Relaxed structures from a DFT study of interstitial H in amorphous In-Ga oxide (In:Ga = 1:5)

They can include metastable forms and reference structures, such as a clean host or a free molecule. Learned potentials proposed many of the starting structures, and made any amorphous part.

A periodic cell (Ga60HIn12O108, charge +1), relaxed in HSE06:
181
Lattice="13.0556 0 0 0 13.0556 0 0 0 13.0556" pbc="T T T"
Ga 9.647 9.96 0.003
O 11.526 5.126 0.241
O 9.342 11.719 0.242
O 11.309 9.15 0.315
Ga 11.284 7.096 0.363
Ga 0.297 4.723 0.591
O 9.465 6.696 0.64
In 7.644 7.832 0.621
In 1.978 7.629 0.736
Ga 4.453 9.271 0.729
O 0.051 2.836 0.787
O 5.8 3.263 0.928
O 4.551 0.599 0.951
O 2.103 5.49 0.975
Ga 4.135 2.366 1.064
Ga 5.517 5.051 1.132
O 7.134 5.818 1.138
O 3.789 10.91 1.257
O 9.231 3.686 1.356
O 6.548 12.05 1.373
O 8.552 9.444 1.491
O 12.565 11.165 1.618
O 10.182 0.657 1.723
Ga 1.618 10.992 1.706
Ga 8.766 5.395 1.791
O 3.776 8.085 1.93
O 1.142 9.168 1.975
Ga 12.275 9.303 2.019
Ga 4.837 12.213 2.071
O 11.681 7.467 2.206
In 8.5 12.113 2.192
O 0.045 0.65 2.3
O 3.064 3.078 2.319
Ga 11.594 12.611 2.525
Ga 0.089 2.514 2.645
Ga 2.716 4.898 2.642
O 4.558 5.545 2.596
O 0.427 4.469 2.679
O 6.591 7.976 2.702
In 9.408 2.261 2.876
Ga 4.925 7.299 3.144
O 10.278 11.391 3.128
Ga 7.871 9.163 3.245
O 2.018 11.859 3.252
O 11.414 2.744 3.543
O 9.311 5.879 3.474
O 8.166 0.747 3.569
Ga 10.568 7.245 3.619
O 1.497 6.824 3.713
O 7.633 10.896 3.712
O 7.655 3.693 3.797
O 12.258 9.446 3.938
O 4.748 11.898 3.867
Ga 0.899 0.159 3.988
O 9.508 8.702 4.015
O 1.326 1.989 4.08
Ga 0.252 5.613 4.138
O 4.774 2.087 4.31
Ga 3.051 2.66 4.39
O 2.814 4.542 4.489
In 1.108 8.669 4.477
Ga 10.612 10.166 4.452
O 12.173 12.781 4.451
Ga 6.156 3.11 4.785
O 11.74 6.478 4.827
Ga 6.166 11.101 4.782
Ga 8.579 4.877 4.864
O 4.242 7.189 4.874
Ga 3.179 11.534 4.871
O 5.935 9.365 5.108
O 2.834 9.681 5.063
Ga 11.647 3.403 5.223
Ga 7.98 0.526 5.348
O 9.862 3.768 5.597
O 0.103 4.367 5.561
O 5.523 4.655 5.64
O 1.916 12.714 5.574
Ga 3.842 5.549 5.713
Ga 4.364 8.818 5.769
O 6.877 12.286 6.002
Ga 11.248 12.731 6.019
O 9.66 0.672 6.13
O 7.394 2.191 6.053
O 10.606 10.993 6.095
O 8.016 5.816 6.292
O 0.35 8.195 6.447
O 2.657 2.669 6.49
Ga 11.773 7.361 6.513
O 10.247 8.416 6.543
O 4.243 11.568 6.522
O 11.56 2.343 6.725
Ga 9.662 2.411 6.865
Ga 1.37 3.946 6.861
O 2.353 5.467 6.989
Ga 6.371 5.482 7.155
Ga 1.318 12.373 7.243
O 12.643 12.983 7.25
O 5.097 1.326 7.366
Ga 5.647 12.634 7.371
O 4.667 6.319 7.468
O 4.5 9.027 7.608
Ga 10.339 9.999 7.692
O 11.091 6.265 7.8
In 9.034 7.075 7.779
Ga 3.392 1.743 7.888
Ga 6.89 2.138 7.87
O 1.86 10.752 7.857
Ga 12.652 1.674 8.026
O 6.212 3.862 8.196
Ga 3.713 10.626 8.215
In 0.82 9.004 8.335
O 7.251 0.391 8.431
O 0.612 3.199 8.419
O 6.98 6.862 8.369
O 1.915 0.642 8.458
O 8.816 2.61 8.458
Ga 3.113 6.186 8.522
O 11.882 9.509 8.606
Ga 5.595 8.003 8.709
O 10.069 11.755 8.661
O 9.147 9.027 8.799
O 2.345 7.766 8.931
O 5.045 11.78 8.895
O 11.53 1.169 9.332
Ga 8.564 12.625 9.383
O 9.248 5.781 9.505
O 3.99 2.368 9.56
Ga 5.018 3.924 9.598
Ga 11.199 5.843 9.606
O 0.127 5.784 9.695
O 3.513 4.938 9.822
O 6.409 9.274 9.842
Ga 11.285 12.416 9.973
O 3.424 10.147 10.096
In 10.076 2.423 10.176
Ga 0.189 3.904 10.211
O 11.368 4.042 10.203
O 4.592 7.431 10.201
Ga 8.213 9.59 10.224
Ga 1.25 0.453 10.272
Ga 5.863 10.995 10.31
O 0.06 12.131 10.329
Ga 11.675 9.056 10.398
O 7.706 11.37 10.387
Ga 7.951 5.135 10.538
Ga 2.949 8.399 10.644
O 0.495 8.788 10.557
O 9.609 0.358 10.737
O 6.379 4.159 10.828
O 11.333 7.295 10.911
O 0.516 2.007 10.974
O 2.843 0.142 11.126
Ga 0.39 6.936 11.138
O 11.058 10.646 11.142
Ga 3.995 1.546 11.23
H 7.955 7.429 11.327
O 7.323 6.683 11.437
O 5.77 1.261 11.573
O 8.807 3.848 11.627
O 2.246 6.914 11.6
Ga 5.487 7.104 11.722
O 0.9 4.502 11.835
O 8.681 8.91 11.85
In 2.925 4.9 11.93
In 3.218 11.265 11.918
O 5.309 11.58 11.937
O 10.735 2.262 12.296
In 7.046 2.772 12.368
O 3.51 2.882 12.409
O 11.757 0.067 12.546
Ga 12.554 1.72 12.517
O 3.114 9.105 12.485
In 12.579 11.247 12.466
O 4.721 5.751 12.665
Ga 9.817 0.413 12.794
Ga 10.26 3.917 12.871
O 5.846 8.507 12.869
Ga 6.261 13.007 12.855
O 7.947 0.999 12.984
O 0.078 7.041 13.008
O 1.483 11.441 12.981

A periodic cell (Ga60HIn12O108, charge -1), relaxed in r2SCAN:
181
Lattice="13.0556 0 0 0 13.0556 0 0 0 13.0556" pbc="T T T"
In 7.884 7.701 0.101
O 7.917 1.068 0.248
O 11.432 9.572 0.204
O 9.188 11.793 0.211
Ga 11.331 6.779 0.3
O 11.682 4.928 0.48
O 9.496 6.325 0.488
Ga 0.44 4.525 0.619
In 1.94 7.677 0.68
O 0.256 2.682 0.808
Ga 4.613 9.182 0.88
O 4.601 0.634 1.045
O 5.84 3.381 0.966
O 2.083 5.484 0.955
Ga 4.201 2.422 1.12
Ga 5.518 5.174 1.16
O 8.617 9.21 1.328
O 3.85 10.864 1.256
O 9.119 3.668 1.365
O 7.06 6.091 1.406
O 6.532 11.988 1.434
O 10.204 0.68 1.786
Ga 1.529 11.025 1.761
O 12.659 11.23 1.806
Ga 8.648 5.368 1.87
O 3.613 8.049 1.93
Ga 12.204 9.381 1.949
O 11.505 7.574 2.003
O 1.086 9.159 2.061
Ga 4.823 12.18 2.128
In 8.477 12.239 2.207
O 0.081 0.639 2.385
O 3.085 3.112 2.358
O 4.521 5.579 2.644
O 6.113 8.494 2.632
Ga 11.605 12.622 2.557
Ga 0.154 2.474 2.699
O 0.532 4.394 2.732
Ga 2.684 4.945 2.681
In 9.408 2.287 2.911
Ga 7.79 9.149 2.991
O 10.26 11.347 3.002
Ga 4.774 7.358 3.178
O 2.098 11.887 3.276
O 9.369 5.891 3.47
O 8.098 0.803 3.59
O 11.456 2.749 3.567
Ga 10.595 7.321 3.564
O 1.507 6.769 3.671
O 7.682 10.851 3.664
O 7.676 3.759 3.789
O 12.079 9.28 3.906
O 4.788 11.839 3.928
Ga 0.918 0.133 4.047
O 9.355 8.652 3.955
O 1.369 1.972 4.157
Ga 0.293 5.55 4.178
O 4.816 2.098 4.306
Ga 3.09 2.673 4.406
In 1.094 8.67 4.37
Ga 10.454 10.134 4.363
O 2.804 4.547 4.545
O 12.171 12.76 4.511
O 11.765 6.455 4.737
Ga 6.182 3.148 4.787
Ga 6.247 11.014 4.781
Ga 8.619 4.928 4.87
O 4.171 7.219 4.925
Ga 3.208 11.528 4.938
O 2.828 9.677 5.071
Ga 11.663 3.376 5.265
Ga 7.95 0.539 5.371
O 5.988 9.357 5.364
O 9.878 3.786 5.586
O 0.108 4.351 5.624
O 5.538 4.697 5.612
O 1.895 12.69 5.627
Ga 3.825 5.561 5.766
Ga 4.347 8.835 5.848
O 10.383 11.053 5.945
O 6.892 12.261 5.995
Ga 11.196 12.72 6.049
O 9.663 0.741 6.058
O 7.403 2.228 6.059
O 8.016 5.854 6.284
Ga 11.816 7.302 6.446
O 0.372 8.182 6.406
O 2.725 2.68 6.526
O 10.358 8.43 6.5
O 4.221 11.591 6.606
O 11.534 2.355 6.804
Ga 9.614 2.445 6.861
Ga 1.402 3.911 6.907
O 2.298 5.484 7.044
Ga 6.362 5.498 7.157
Ga 1.312 12.366 7.307
O 5.129 1.304 7.351
O 4.633 6.295 7.447
Ga 5.698 12.603 7.412
O 12.591 12.937 7.363
Ga 10.23 10.082 7.54
O 11.092 6.187 7.704
In 9.038 7.122 7.736
O 4.447 9.012 7.7
Ga 3.443 1.713 7.911
Ga 6.89 2.144 7.895
O 1.877 10.736 7.858
Ga 12.541 1.679 8.164
O 6.165 3.867 8.165
In 0.732 9.054 8.304
Ga 3.713 10.649 8.295
O 7.258 0.391 8.427
O 8.78 2.651 8.446
O 6.963 6.862 8.37
O 8.805 9.197 8.402
O 11.938 10.213 8.396
O 2.017 0.597 8.493
O 0.649 3.131 8.456
O 9.971 11.909 8.466
Ga 3.11 6.236 8.555
Ga 5.652 8.064 8.747
O 2.26 7.784 8.979
O 5.111 11.748 8.95
O 11.461 0.99 9.434
O 9.225 5.73 9.402
Ga 11.619 12.065 9.433
Ga 11.148 5.668 9.504
Ga 8.604 12.698 9.454
O 4.032 2.333 9.599
Ga 5.025 3.918 9.614
O 0.028 5.773 9.716
O 3.491 4.917 9.817
O 11.41 3.872 9.989
O 6.431 9.25 9.962
Ga 11.342 9.178 10.066
Ga 8.296 9.53 10.123
O 3.383 10.179 10.149
In 10.015 2.395 10.216
Ga 0.217 3.852 10.221
O 4.574 7.395 10.155
Ga 1.382 0.44 10.313
O 0.283 12.064 10.266
O 0.137 8.741 10.38
Ga 5.981 11.022 10.377
O 7.819 11.325 10.374
Ga 7.933 5.211 10.558
Ga 3.024 8.413 10.654
O 6.405 4.09 10.817
O 9.125 0.68 10.902
O 11.048 10.894 10.876
O 0.527 1.959 10.978
Ga 0.376 6.994 11.062
H 10.356 7.294 11.134
O 2.927 0.135 11.247
Ga 4.072 1.547 11.294
O 11.024 6.609 11.327
O 7.262 6.659 11.422
O 2.202 6.939 11.545
O 5.843 1.271 11.647
O 8.848 3.912 11.632
Ga 5.509 7.115 11.686
O 8.957 8.954 11.73
O 0.918 4.472 11.821
In 2.948 4.918 11.926
O 5.385 11.623 11.977
In 3.297 11.218 12.054
In 12.565 11.23 12.312
O 10.778 2.323 12.367
In 7.12 2.791 12.418
Ga 12.554 1.666 12.536
O 3.557 2.902 12.451
O 3.228 9.046 12.513
O 11.731 0.042 12.661
O 4.684 5.815 12.695
Ga 9.781 0.462 12.783
O 5.916 8.502 12.843
Ga 10.227 3.987 12.945
O 0.035 7.202 12.901
Ga 9.668 10.081 13.039
O 1.461 11.349 12.997
Ga 6.291 13.035 12.963

A periodic cell (Ga60HIn12O108, charge -1), relaxed in HSE06:
181
Lattice="13.0556 0 0 0 13.0556 0 0 0 13.0556" pbc="T T T"
Ga 9.661 10.069 0.014
In 7.866 7.708 0.13
O 7.908 1.069 0.21
O 11.431 9.583 0.221
O 9.193 11.787 0.234
Ga 11.334 6.778 0.312
O 11.683 4.926 0.471
O 9.505 6.366 0.527
Ga 0.438 4.521 0.611
In 1.934 7.666 0.691
O 0.239 2.685 0.814
Ga 4.538 9.197 0.795
O 5.826 3.363 0.935
O 4.592 0.629 1.037
O 2.072 5.487 0.96
Ga 4.193 2.412 1.097
Ga 5.511 5.154 1.135
O 3.841 10.877 1.227
O 7.075 6.022 1.327
O 9.168 3.675 1.404
O 8.623 9.198 1.355
O 6.532 12.014 1.434
Ga 1.529 11.027 1.744
O 10.2 0.675 1.782
O 12.664 11.233 1.802
Ga 8.66 5.371 1.872
O 3.653 8.054 1.912
Ga 12.233 9.377 1.947
O 11.527 7.576 2.019
O 1.104 9.163 2.027
Ga 4.818 12.175 2.114
In 8.476 12.225 2.216
O 3.092 3.097 2.348
O 0.073 0.646 2.385
Ga 11.606 12.622 2.549
O 4.515 5.57 2.612
Ga 0.154 2.477 2.706
O 0.537 4.396 2.738
Ga 2.697 4.914 2.662
O 6.255 8.316 2.718
In 9.432 2.273 2.911
Ga 7.839 9.12 3.039
O 10.264 11.357 3.017
Ga 4.803 7.337 3.167
O 2.098 11.884 3.26
O 9.347 5.907 3.481
O 8.132 0.798 3.595
O 11.459 2.749 3.578
Ga 10.604 7.302 3.564
O 1.488 6.799 3.703
O 7.671 10.838 3.653
O 7.674 3.76 3.805
O 12.139 9.319 3.907
O 4.779 11.825 3.91
Ga 0.92 0.125 4.033
O 9.423 8.667 3.975
O 1.38 1.96 4.144
Ga 0.303 5.553 4.183
O 4.811 2.112 4.325
Ga 3.087 2.674 4.411
In 1.085 8.672 4.417
Ga 10.512 10.148 4.366
O 2.811 4.549 4.529
O 12.173 12.76 4.501
O 11.771 6.46 4.748
Ga 6.182 3.155 4.792
Ga 6.243 11.023 4.771
Ga 8.611 4.932 4.88
O 4.17 7.218 4.91
Ga 3.206 11.521 4.93
O 2.818 9.674 5.081
Ga 11.656 3.386 5.271
Ga 7.959 0.542 5.373
O 5.968 9.383 5.37
O 9.872 3.784 5.585
O 0.11 4.346 5.62
O 5.54 4.702 5.613
O 1.888 12.671 5.611
Ga 3.828 5.563 5.755
Ga 4.343 8.826 5.841
O 10.42 11.044 5.956
O 6.878 12.278 5.978
Ga 11.207 12.719 6.04
O 9.669 0.736 6.064
O 7.403 2.222 6.06
O 8.023 5.853 6.301
O 0.349 8.186 6.44
O 2.712 2.682 6.528
Ga 11.802 7.294 6.467
O 10.352 8.42 6.54
O 4.21 11.602 6.603
O 11.525 2.37 6.806
Ga 9.615 2.443 6.859
Ga 1.394 3.911 6.914
O 2.303 5.473 7.04
Ga 6.362 5.507 7.156
Ga 1.318 12.373 7.298
O 12.607 12.964 7.332
O 5.126 1.303 7.372
O 4.628 6.289 7.433
Ga 5.692 12.604 7.405
Ga 10.232 10.079 7.557
O 11.079 6.176 7.717
O 4.444 9.009 7.694
In 9.031 7.134 7.763
Ga 3.441 1.723 7.91
Ga 6.894 2.142 7.892
O 1.873 10.743 7.854
Ga 12.533 1.678 8.151
O 6.174 3.868 8.161
In 0.726 9.072 8.318
Ga 3.711 10.645 8.283
O 7.258 0.388 8.421
O 8.789 2.631 8.447
O 6.95 6.885 8.351
O 8.784 9.215 8.403
O 11.944 10.233 8.4
O 2.017 0.605 8.486
O 0.633 3.13 8.457
Ga 3.114 6.24 8.539
O 9.972 11.905 8.477
Ga 5.657 8.091 8.757
O 5.117 11.729 8.936
O 2.256 7.781 8.969
O 11.466 0.982 9.42
O 9.213 5.737 9.418
Ga 11.617 12.046 9.445
Ga 8.603 12.697 9.448
Ga 11.135 5.672 9.518
O 4.025 2.359 9.592
Ga 5.039 3.93 9.608
O 0.013 5.763 9.738
O 3.52 4.943 9.815
O 11.394 3.872 9.997
O 6.436 9.264 9.97
Ga 11.324 9.157 10.068
Ga 8.306 9.539 10.135
O 3.36 10.179 10.138
In 10.03 2.378 10.21
Ga 0.197 3.851 10.226
O 4.578 7.423 10.163
Ga 1.366 0.454 10.3
O 0.281 12.077 10.262
O 0.142 8.734 10.368
Ga 5.987 11.033 10.374
O 7.816 11.334 10.374
Ga 7.947 5.218 10.599
Ga 3.008 8.41 10.637
O 6.42 4.09 10.809
O 9.139 0.676 10.892
O 11.067 10.889 10.885
O 0.508 1.959 10.981
Ga 0.368 7.001 11.064
H 10.39 7.304 11.129
O 2.914 0.156 11.227
Ga 4.06 1.562 11.278
O 11.019 6.595 11.346
O 7.261 6.668 11.439
O 2.196 6.939 11.544
O 5.823 1.274 11.642
O 8.842 3.913 11.667
Ga 5.509 7.109 11.687
O 0.93 4.453 11.82
O 8.911 8.98 11.765
In 2.941 4.926 11.906
In 3.266 11.242 12.011
O 5.36 11.629 11.963
In 12.553 11.236 12.321
O 10.776 2.315 12.36
In 7.107 2.783 12.398
O 3.544 2.908 12.439
Ga 12.548 1.661 12.542
O 3.175 9.06 12.492
O 11.726 0.041 12.667
O 4.675 5.801 12.675
Ga 9.771 0.449 12.78
O 0.036 7.199 12.903
O 5.891 8.488 12.863
Ga 10.235 3.964 12.957
O 1.452 11.364 12.982
Ga 6.273 13.041 12.958

A periodic cell (Ga60HIn12O108, charge -1), relaxed in r2SCAN:
181
Lattice="13.0556 0 0 0 13.0556 0 0 0 13.0556" pbc="T T T"
In 7.875 7.714 0.051
O 9.299 11.795 0.166
O 11.628 5.072 0.394
Ga 11.316 7.017 0.525
O 11.163 9.001 0.526
Ga 0.37 4.673 0.634
O 9.517 6.482 0.568
In 1.968 7.719 0.7
O 0.26 2.783 0.783
Ga 4.697 9.145 0.936
O 5.776 3.325 0.996
O 2.076 5.533 0.98
O 4.068 0.63 1.113
Ga 4.081 2.423 1.147
Ga 5.499 5.133 1.211
O 8.442 9.358 1.191
O 4.064 10.866 1.181
O 7.082 6.009 1.33
O 9.253 3.676 1.406
O 6.549 12.426 1.428
O 12.5 11.146 1.586
O 10.227 0.699 1.725
Ga 8.691 5.366 1.846
Ga 1.369 11.035 1.77
O 3.588 8.098 1.985
O 1.051 9.166 2.119
Ga 12.169 9.277 2.075
Ga 4.799 12.322 2.053
In 8.537 12.292 2.169
O 0.122 0.576 2.316
O 11.754 7.319 2.337
O 3.046 3.212 2.403
Ga 11.593 12.626 2.491
Ga 0.25 2.469 2.639
O 6.089 8.481 2.56
O 0.513 4.443 2.724
O 4.495 5.604 2.669
Ga 2.594 5.034 2.759
Ga 7.766 9.195 2.877
In 9.581 2.315 2.997
O 10.262 11.391 3.059
Ga 4.763 7.366 3.197
O 1.99 11.805 3.286
O 11.629 2.657 3.543
O 9.316 5.868 3.51
O 7.62 10.9 3.518
O 8.363 0.784 3.718
Ga 10.531 7.265 3.68
O 7.676 3.725 3.782
O 1.472 6.713 3.768
O 9.344 8.685 3.834
O 4.741 11.896 3.854
Ga 0.899 0.134 4.034
O 12.1 9.392 3.985
O 1.413 1.951 4.104
Ga 0.133 5.548 4.187
O 4.844 2.119 4.321
Ga 3.122 2.704 4.379
In 1.111 8.653 4.389
Ga 10.413 10.141 4.392
O 12.137 12.808 4.488
O 2.836 4.559 4.614
Ga 6.229 11.103 4.674
Ga 6.205 3.173 4.794
Ga 8.744 4.759 4.874
O 11.681 6.454 4.899
Ga 3.192 11.536 4.889
O 4.201 7.258 4.955
O 2.821 9.691 5.058
O 5.992 9.44 5.28
Ga 11.882 2.9 5.356
O 9.973 3.438 5.369
Ga 8.105 0.588 5.496
O 0.095 4.308 5.6
O 5.581 4.762 5.591
O 1.883 12.701 5.607
Ga 3.855 5.606 5.795
Ga 4.368 8.914 5.814
O 6.91 12.317 5.901
O 10.295 11.027 6.008
Ga 11.174 12.681 6.031
O 7.423 2.264 6.135
O 9.756 0.825 6.378
O 8.21 5.475 6.445
O 0.38 8.251 6.429
O 10.245 8.416 6.405
O 2.75 2.689 6.539
Ga 11.807 7.424 6.496
O 4.229 11.559 6.54
Ga 1.453 3.963 6.836
Ga 9.386 2.716 7.026
O 2.331 5.542 7.086
Ga 6.409 5.414 7.168
Ga 1.265 12.37 7.268
Ga 5.707 12.554 7.329
O 5.104 1.25 7.38
O 12.48 12.373 7.356
O 4.687 6.318 7.506
Ga 10.283 9.988 7.603
Ga 12.223 2.309 7.699
In 9.072 7.031 7.734
O 4.428 9.024 7.662
Ga 3.416 1.701 7.926
O 11.188 6.442 7.909
O 1.881 10.764 7.893
Ga 6.762 2.075 7.954
O 10.764 3.416 8.029
O 5.976 3.83 8.136
O 7.009 6.913 8.191
O 7.29 0.257 8.342
Ga 3.707 10.652 8.283
O 0.621 3.322 8.428
In 0.801 9.068 8.35
O 1.998 0.565 8.455
O 8.419 2.65 8.633
Ga 3.191 6.225 8.618
O 11.818 9.554 8.599
O 10.096 11.73 8.644
Ga 5.604 7.986 8.661
O 9.11 8.997 8.668
H 0.581 6.09 8.763
O 5.069 11.787 8.898
O 2.276 7.759 8.982
O 11.702 1.244 9.118
Ga 11.719 12.463 9.123
O 9.206 5.689 9.447
Ga 8.643 12.669 9.416
O 3.988 2.27 9.642
Ga 11.083 5.745 9.618
O 0.259 5.786 9.619
Ga 4.965 3.864 9.658
O 6.41 9.254 9.794
O 3.458 4.886 9.87
In 10.126 2.54 10.005
O 4.561 7.377 10.132
Ga 8.218 9.498 10.149
Ga 1.331 0.465 10.221
Ga 0.25 3.782 10.247
O 3.463 10.179 10.168
O 0.13 12.11 10.216
Ga 5.942 10.994 10.268
O 7.8 11.323 10.347
Ga 11.592 8.988 10.387
O 11.466 4.144 10.498
O 0.431 8.836 10.547
Ga 7.918 5.166 10.6
O 9.5 0.633 10.68
Ga 2.993 8.434 10.686
O 6.375 4.069 10.819
O 11.416 7.176 10.845
O 0.588 1.99 10.992
O 2.847 0.071 11.208
Ga 0.37 6.997 11.172
Ga 3.968 1.502 11.367
O 7.23 6.656 11.362
O 11.06 10.448 11.352
O 2.217 6.94 11.574
O 5.746 1.281 11.747
O 8.819 3.932 11.707
Ga 5.474 7.051 11.679
O 8.938 8.906 11.677
O 0.861 4.605 11.8
O 5.499 11.603 11.913
In 2.913 4.924 11.983
In 3.392 11.218 12.126
In 12.686 11.31 12.249
O 10.809 2.298 12.315
In 7.067 2.822 12.437
Ga 12.595 1.726 12.538
O 3.469 2.907 12.463
O 3.241 9.048 12.536
O 11.835 0.074 12.611
Ga 9.891 0.475 12.652
O 4.683 5.768 12.722
Ga 6.541 12.953 12.728
O 5.896 8.464 12.785
Ga 10.294 3.96 12.895
Ga 9.754 10.049 12.916
O 8.052 1.057 12.959
O 0.057 7.171 13.015
O 1.52 11.328 13.022

A periodic cell (Ga60HIn12O108, charge -1), relaxed in HSE06:
181
Lattice="13.0556 0 0 0 13.0556 0 0 0 13.0556" pbc="T T T"
In 7.878 7.708 0.054
O 9.307 11.788 0.178
O 11.637 5.077 0.376
Ga 11.319 7.014 0.544
Ga 0.372 4.661 0.633
O 9.52 6.48 0.583
O 11.14 8.987 0.561
In 1.964 7.72 0.696
O 0.24 2.779 0.792
Ga 4.684 9.146 0.918
O 5.778 3.333 0.975
O 2.061 5.541 0.983
O 4.094 0.638 1.117
Ga 4.089 2.427 1.136
Ga 5.504 5.138 1.199
O 8.435 9.34 1.197
O 4.086 10.872 1.151
O 7.088 6 1.326
O 9.285 3.689 1.442
O 6.555 12.434 1.424
O 12.492 11.144 1.582
O 10.218 0.692 1.725
Ga 1.352 11.033 1.766
Ga 8.692 5.371 1.861
O 3.59 8.1 1.971
Ga 4.805 12.318 2.045
O 1.049 9.167 2.113
Ga 12.175 9.269 2.077
In 8.536 12.288 2.169
O 0.108 0.576 2.321
O 3.06 3.212 2.395
O 11.755 7.31 2.351
Ga 11.587 12.623 2.49
Ga 0.239 2.466 2.646
O 4.49 5.612 2.647
O 6.097 8.465 2.579
O 0.515 4.439 2.728
Ga 2.599 5.022 2.746
Ga 7.766 9.19 2.882
In 9.592 2.302 2.989
O 10.257 11.4 3.072
Ga 4.759 7.366 3.188
O 1.986 11.803 3.273
O 9.303 5.875 3.526
O 7.609 10.898 3.507
O 11.622 2.653 3.554
O 8.371 0.789 3.711
Ga 10.529 7.259 3.687
O 7.67 3.729 3.798
O 1.463 6.725 3.786
O 9.355 8.69 3.835
O 4.734 11.883 3.843
Ga 0.897 0.129 4.028
O 12.11 9.398 3.981
O 1.421 1.941 4.087
Ga 0.14 5.548 4.189
O 4.838 2.13 4.335
Ga 3.119 2.707 4.369
In 1.1 8.65 4.402
Ga 10.423 10.142 4.39
O 12.139 12.807 4.486
O 2.842 4.561 4.6
Ga 6.225 11.107 4.667
Ga 6.2 3.178 4.8
Ga 8.737 4.758 4.886
O 11.685 6.455 4.901
O 4.207 7.258 4.948
Ga 3.187 11.526 4.882
O 2.812 9.683 5.056
O 5.981 9.456 5.288
Ga 11.876 2.913 5.36
O 9.97 3.446 5.386
Ga 8.1 0.592 5.484
O 0.102 4.308 5.599
O 5.576 4.76 5.603
O 1.874 12.681 5.597
Ga 3.859 5.606 5.787
Ga 4.365 8.911 5.809
O 6.899 12.328 5.888
O 10.32 11.014 6.012
Ga 11.18 12.675 6.027
O 7.417 2.256 6.131
O 9.756 0.814 6.361
O 8.2 5.497 6.442
O 0.365 8.245 6.437
O 10.239 8.405 6.42
O 2.737 2.681 6.542
Ga 11.796 7.412 6.503
O 4.22 11.563 6.537
Ga 1.455 3.962 6.838
Ga 9.402 2.691 7.027
O 2.357 5.523 7.083
Ga 6.41 5.42 7.172
Ga 1.272 12.366 7.263
Ga 5.7 12.554 7.32
O 5.103 1.246 7.403
O 12.489 12.388 7.351
O 4.697 6.325 7.504
Ga 10.291 9.977 7.606
Ga 12.232 2.314 7.706
In 9.066 7.03 7.745
O 4.425 9.021 7.657
Ga 3.413 1.704 7.928
Ga 6.772 2.069 7.946
O 11.173 6.435 7.912
O 1.878 10.758 7.889
O 10.764 3.399 8.034
O 5.995 3.829 8.141
O 7.007 6.927 8.185
O 7.29 0.249 8.336
In 0.808 9.062 8.34
Ga 3.704 10.645 8.28
O 0.623 3.331 8.434
O 1.998 0.56 8.454
O 8.434 2.622 8.624
Ga 3.208 6.224 8.61
O 11.828 9.555 8.598
O 10.107 11.73 8.646
Ga 5.607 7.997 8.663
O 9.119 8.996 8.677
H 0.614 6.103 8.811
O 5.076 11.765 8.882
O 2.271 7.741 8.975
O 11.709 1.244 9.115
Ga 11.727 12.469 9.11
Ga 8.65 12.672 9.406
O 9.2 5.692 9.461
O 3.978 2.285 9.641
O 0.252 5.79 9.642
Ga 11.077 5.753 9.624
Ga 4.978 3.863 9.656
O 6.417 9.265 9.79
O 3.491 4.905 9.877
In 10.14 2.531 9.995
O 4.564 7.399 10.137
Ga 1.327 0.469 10.219
Ga 8.223 9.5 10.15
O 3.435 10.178 10.162
O 0.12 12.123 10.221
Ga 0.243 3.784 10.253
Ga 5.96 11.008 10.257
O 7.81 11.325 10.334
Ga 11.614 8.996 10.382
O 11.462 4.142 10.484
O 0.447 8.828 10.522
Ga 7.925 5.17 10.624
O 9.507 0.636 10.67
Ga 2.982 8.432 10.679
O 6.388 4.062 10.813
O 11.419 7.191 10.829
O 0.574 1.987 10.992
O 2.839 0.079 11.21
Ga 0.365 7.01 11.174
Ga 3.955 1.513 11.363
O 7.225 6.654 11.375
O 11.09 10.423 11.385
O 2.212 6.94 11.578
O 5.728 1.29 11.75
O 8.805 3.947 11.748
Ga 5.471 7.054 11.68
O 8.922 8.92 11.688
O 0.877 4.58 11.807
O 5.489 11.619 11.89
In 2.913 4.93 11.977
In 3.384 11.213 12.111
O 10.798 2.306 12.314
In 12.686 11.341 12.254
In 7.058 2.817 12.422
Ga 12.58 1.737 12.535
O 3.466 2.915 12.462
O 3.233 9.048 12.53
O 11.823 0.087 12.611
Ga 9.878 0.469 12.645
O 4.682 5.763 12.711
Ga 6.516 12.964 12.73
O 5.895 8.449 12.8
O 8.039 1.053 12.927
Ga 10.29 3.961 12.913
Ga 9.753 10.04 12.932
O 0.052 7.195 13.009
O 1.517 11.321 13.019
